Relaxed crystal structures

Bi4O7 (P-1), relaxed in HSE06+D3:
{"group": "P-1", "cell": {"a": 6.676, "b": 6.911, "c": 7.729, "alpha": 72.49, "beta": 88.78, "gamma": 76.67}, "sites": [["Bi", "1a", 0, 0, 0], ["Bi", "1b", 0, 0, 0.5], ["Bi", "2i", 0.2624, 0.4849, 0.3821], ["Bi", "2i", 0.2723, 0.5165, 0.8763], ["Bi", "2i", 0.4809, 0.0085, 0.7575], ["O", "2i", 0.1091, 0.911, 0.7736], ["O", "2i", 0.0978, 0.6809, 0.5345], ["O", "2i", 0.1036, 0.6826, 0.1317], ["O", "2i", 0.2872, 0.0422, 0.4381], ["O", "2i", 0.2841, 0.0672, 0.0249], ["O", "2i", 0.4767, 0.3762, 0.6914], ["O", "2i", 0.4743, 0.3386, 0.1328]]}
